Relaxed point defects in Li3Ti8N12 (Cmmm)

Each is one defect in a periodic cell, named by the atoms that it adds and removes. Nearby atoms may have rearranged, and its site needn't be the most stable one. Unless it was free, the lattice is the bulk crystal's, which may come from another functional.

One interstitial H atom (HLi9N36Ti24), relaxed in r2SCAN with the lattice free:
70
Lattice="0 8.1817 0 0 0 9.1262 8.9616 -12.2725 0" pbc="T T T"
Ti 1.525 2.032 1.441
Ti 1.489 6.123 1.441
Ti 7.548 -10.266 1.515
Ti 4.504 -6.148 1.454
Ti 7.472 -6.148 1.454
Ti 4.428 -2.084 1.515
N 7.501 -8.199 1.725
N 4.512 -4.089 1.716
N 7.464 -4.089 1.716
N 1.527 -0.014 1.738
N 4.475 -0.018 1.725
N 1.487 4.077 1.738
N 5.988 -6.154 2.842
N 2.999 -2.066 2.859
N 5.988 -2.058 2.871
N 0.015 2.025 2.859
N 3.008 2.041 2.85
N 0.006 6.132 2.85
Ti 5.988 -4.091 3.082
Ti 0.024 -0.031 3.063
Ti 3.002 0.001 3.081
Ti 5.988 -0.024 3.051
Ti 0.012 4.092 3.081
Ti 2.99 4.059 3.063
N 7.481 -8.19 4.556
Li 4.509 -6.149 4.556
Li 7.467 -6.149 4.556
N 4.496 -4.111 4.556
N 7.479 -4.111 4.556
Li 1.526 -2.058 4.556
Li 4.507 -2.061 4.556
Li 7.468 -2.061 4.556
N 1.502 -0.012 4.556
N 4.494 -0.008 4.556
Li 1.488 2.033 4.556
N 1.512 4.079 4.556
Ti 5.988 -4.091 6.03
Ti 0.024 -0.031 6.049
Ti 3.002 0.001 6.031
Ti 0.012 4.092 6.031
Ti 2.99 4.059 6.049
Ti 5.988 -0.024 6.061
N 5.988 -2.058 6.241
N 5.988 -6.154 6.27
N 2.999 -2.066 6.253
N 0.015 2.025 6.253
N 3.008 2.041 6.262
N 0.006 6.132 6.262
N 7.501 -8.199 7.387
N 4.512 -4.089 7.396
N 7.464 -4.089 7.396
N 1.527 -0.014 7.374
N 4.475 -0.018 7.387
N 1.487 4.077 7.375
Ti 7.548 -10.266 7.597
Ti 4.428 -2.084 7.597
Ti 4.504 -6.148 7.658
Ti 7.472 -6.148 7.658
Ti 1.525 2.032 7.671
Ti 1.489 6.123 7.671
N 5.988 -6.101 9.119
Li 5.988 -4.06 9.119
N 2.977 -2.024 9.119
N 5.988 -1.971 9.119
H 5.988 -0.94 9.119
Li 2.996 -0.018 9.119
N 2.996 1.991 9.119
N 0.037 2.067 9.119
Li 0.018 4.073 9.119
N 0.018 6.082 9.119
